Relaxed structures from a DFT study of the reaction SiCl2(g) → SiCl2* (addition to dangling bonds; the Si atom bridges the two sites) at two neighbouring rebonded atoms at a step's foot (bare Si and bare Si) on otherwise H-covered Si(001)-2×1 with rebonded SB steps

They can include metastable forms and reference structures, such as a clean host or a free molecule. Learned potentials proposed many of the starting structures, and made any amorphous part.

A slab (Cl2H90Si205), relaxed in r2SCAN+rVV10 with the first 128 atoms held:
297
Lattice="15.3748 0 0 0 30.7495 0 0 0 25" pbc="T T F"
H 1.922 0.789 6
H 5.766 0.789 6
H 9.609 0.789 6
H 13.453 0.789 6
H 1.922 3.055 6
H 5.766 3.055 6
H 9.609 3.055 6
H 13.453 3.055 6
H 1.922 4.633 6
H 5.766 4.633 6
H 9.609 4.633 6
H 13.453 4.633 6
H 1.922 6.899 6
H 5.766 6.899 6
H 9.609 6.899 6
H 13.453 6.899 6
H 1.922 8.476 6
H 5.766 8.476 6
H 9.609 8.476 6
H 13.453 8.476 6
H 1.922 10.742 6
H 5.766 10.742 6
H 9.609 10.742 6
H 13.453 10.742 6
H 1.922 12.32 6
H 5.766 12.32 6
H 9.609 12.32 6
H 13.453 12.32 6
H 1.922 14.586 6
H 5.766 14.586 6
H 9.609 14.586 6
H 13.453 14.586 6
H 1.922 16.164 6
H 5.766 16.164 6
H 9.609 16.164 6
H 13.453 16.164 6
H 1.922 18.43 6
H 5.766 18.43 6
H 9.609 18.43 6
H 13.453 18.43 6
H 1.922 20.007 6
H 5.766 20.007 6
H 9.609 20.007 6
H 13.453 20.007 6
H 1.922 22.273 6
H 5.766 22.273 6
H 9.609 22.273 6
H 13.453 22.273 6
H 1.922 23.851 6
H 5.766 23.851 6
H 9.609 23.851 6
H 13.453 23.851 6
H 1.922 26.117 6
H 5.766 26.117 6
H 9.609 26.117 6
H 13.453 26.117 6
H 1.922 27.695 6
H 5.766 27.695 6
H 9.609 27.695 6
H 13.453 27.695 6
H 1.922 29.961 6
H 5.766 29.961 6
H 9.609 29.961 6
H 13.453 29.961 6
Si 1.922 1.922 6.968
Si 5.766 1.922 6.968
Si 9.609 1.922 6.968
Si 13.453 1.922 6.968
Si 1.922 5.766 6.968
Si 5.766 5.766 6.968
Si 9.609 5.766 6.968
Si 13.453 5.766 6.968
Si 1.922 9.609 6.968
Si 5.766 9.609 6.968
Si 9.609 9.609 6.968
Si 13.453 9.609 6.968
Si 1.922 13.453 6.968
Si 5.766 13.453 6.968
Si 9.609 13.453 6.968
Si 13.453 13.453 6.968
Si 1.922 17.297 6.968
Si 5.766 17.297 6.968
Si 9.609 17.297 6.968
Si 13.453 17.297 6.968
Si 1.922 21.14 6.968
Si 5.766 21.14 6.968
Si 9.609 21.14 6.968
Si 13.453 21.14 6.968
Si 1.922 24.984 6.968
Si 5.766 24.984 6.968
Si 9.609 24.984 6.968
Si 13.453 24.984 6.968
Si 1.922 28.828 6.968
Si 5.766 28.828 6.968
Si 9.609 28.828 6.968
Si 13.453 28.828 6.968
Si 0 1.922 8.327
Si 3.844 1.922 8.327
Si 7.687 1.922 8.327
Si 11.531 1.922 8.327
Si 0 5.766 8.327
Si 3.844 5.766 8.327
Si 7.687 5.766 8.327
Si 11.531 5.766 8.327
Si 0 9.609 8.327
Si 3.844 9.609 8.327
Si 7.687 9.609 8.327
Si 11.531 9.609 8.327
Si 0 13.453 8.327
Si 3.844 13.453 8.327
Si 7.687 13.453 8.327
Si 11.531 13.453 8.327
Si 0 17.297 8.327
Si 3.844 17.297 8.327
Si 7.687 17.297 8.327
Si 11.531 17.297 8.327
Si 0 21.14 8.327
Si 3.844 21.14 8.327
Si 7.687 21.14 8.327
Si 11.531 21.14 8.327
Si 0 24.984 8.327
Si 3.844 24.984 8.327
Si 7.687 24.984 8.327
Si 11.531 24.984 8.327
Si 0 28.828 8.327
Si 3.844 28.828 8.327
Si 7.687 28.828 8.327
Si 11.531 28.828 8.327
Si -0.001 3.844 9.631
Si 3.842 3.844 9.63
Si 7.687 3.844 9.63
Si 11.531 3.844 9.631
Si 3.864 11.526 9.618
Si 7.666 11.525 9.617
Si 11.553 11.526 9.616
Si 15.36 11.527 9.613
Si 3.863 26.911 9.616
Si 7.668 26.911 9.616
Si 11.551 26.911 9.616
Si 15.355 26.911 9.616
Si 3.867 15.381 9.669
Si 7.658 15.382 9.667
Si 11.557 15.381 9.668
Si 15.352 15.381 9.668
Si 3.876 19.218 9.711
Si 7.654 19.219 9.711
Si 11.564 19.219 9.711
Si 15.342 19.218 9.711
Si 3.868 23.057 9.669
Si 7.662 23.057 9.669
Si 11.556 23.057 9.669
Si 15.35 23.057 9.669
Si -0.001 7.717 9.795
Si 3.845 7.718 9.796
Si 7.685 7.717 9.795
Si 11.536 7.717 9.794
Si -0.001 30.718 9.794
Si 3.845 30.719 9.794
Si 7.684 30.718 9.793
Si 11.533 30.718 9.794
Si 1.921 3.844 10.945
Si 5.765 3.843 10.944
Si 9.608 3.841 10.943
Si 13.452 3.846 10.948
Si 1.923 11.497 10.87
Si 9.607 11.498 10.869
Si 9.606 15.391 10.945
Si 1.922 26.94 10.869
Si 9.609 26.939 10.869
Si 5.769 11.577 10.966
Si 13.457 11.583 10.954
Si 1.921 15.38 10.955
Si 1.922 19.218 11.007
Si 9.609 19.221 11.006
Si 1.922 23.056 10.953
Si 9.609 23.057 10.952
Si 5.765 26.857 10.958
Si 13.453 26.857 10.958
Si 5.763 15.429 11.074
Si 13.456 15.432 11.071
Si 5.765 23.009 11.073
Si 13.453 23.009 11.073
Si 9.611 7.746 11.231
Si 1.922 7.756 11.236
Si 5.766 7.775 11.247
Si 13.453 7.77 11.246
Si 5.765 19.219 11.174
Si 13.453 19.219 11.174
Si 1.922 30.679 11.234
Si 5.765 30.659 11.245
Si 9.607 30.676 11.231
Si 13.454 30.658 11.243
Si 9.604 13.405 12.148
Si 1.918 13.392 12.165
Si 1.922 25.043 12.161
Si 9.609 25.043 12.161
Si 5.758 13.472 12.341
Si 13.462 13.474 12.334
Si 1.921 17.269 12.305
Si 9.609 17.273 12.304
Si 1.922 21.168 12.304
Si 9.609 21.17 12.304
Si 5.765 24.967 12.338
Si 13.453 24.967 12.338
Si 1.921 2.01 12.429
Si 5.765 2.002 12.426
Si 9.606 2.005 12.424
Si 13.455 2 12.424
Si 1.92 5.676 12.431
Si 5.765 5.681 12.428
Si 9.61 5.671 12.433
Si 13.449 5.682 12.44
Si 1.921 9.848 12.525
Si 9.602 9.834 12.519
Si 13.472 9.874 12.547
Si 1.922 28.588 12.525
Si 9.609 28.587 12.525
Si 5.769 9.871 12.57
Si 5.764 17.273 12.557
Si 13.454 17.274 12.557
Si 5.765 21.165 12.556
Si 13.453 21.165 12.556
Si 5.765 28.557 12.559
Si 13.453 28.557 12.559
Si 11.465 13.166 13.544
Si 3.844 2.637 13.642
Si 7.686 2.635 13.641
Si 11.531 2.625 13.635
Si 15.372 2.637 13.643
Si 3.844 5.048 13.643
Si 7.685 5.047 13.644
Si 11.528 5.032 13.648
Si 15.373 5.049 13.649
Si 0.062 13.13 13.577
Si 3.777 13.132 13.572
Si 7.75 13.154 13.561
Si 0.062 25.303 13.567
Si 3.781 25.303 13.567
Si 7.75 25.304 13.567
Si 11.469 25.304 13.567
Si 0.027 10.632 13.747
Si 3.818 10.632 13.74
Si 7.72 10.656 13.713
Si 11.506 10.673 13.671
Si 0.024 27.802 13.736
Si 3.82 27.802 13.736
Si 7.711 27.802 13.736
Si 11.507 27.803 13.736
Si 0.115 17.18 13.806
Si 3.727 17.18 13.806
Si 7.803 17.186 13.804
Si 11.416 17.185 13.804
Si 0.116 21.256 13.804
Si 3.728 21.256 13.804
Si 7.803 21.259 13.803
Si 11.416 21.259 13.803
Si 0.709 15.067 14.906
Si 3.13 15.067 14.904
Si 8.401 15.077 14.904
Si 10.821 15.075 14.905
Si 0.711 23.37 14.901
Si 3.132 23.37 14.901
Si 8.399 23.371 14.901
Si 10.819 23.371 14.901
H 3.844 2.11 15.039
H 7.687 2.107 15.038
H 11.529 2.096 15.032
H 15.373 2.107 15.039
H 0.002 5.573 15.047
H 3.844 5.574 15.04
H 7.686 5.572 15.041
Si 0.714 19.219 14.981
Si 3.129 19.219 14.981
Si 8.402 19.222 14.981
Si 10.817 19.222 14.981
H 11.513 5.524 15.054
H 3.798 10.142 15.149
H 0.039 28.293 15.146
H 3.804 28.293 15.146
H 7.727 28.293 15.146
H 11.491 28.294 15.145
H 0.043 10.13 15.15
Si 11.569 10.05 15.929
Cl 12.454 8.182 16.102
H 0.224 15.068 16.318
H 3.616 15.068 16.317
H 7.911 15.07 16.315
H 11.316 15.06 16.313
H 0.227 23.369 16.314
H 3.616 23.369 16.314
H 7.914 23.37 16.314
H 11.304 23.37 16.314
H 0.221 19.219 16.391
H 3.622 19.219 16.391
H 7.908 19.221 16.391
H 11.311 19.22 16.39
Cl 12.801 11.401 16.915
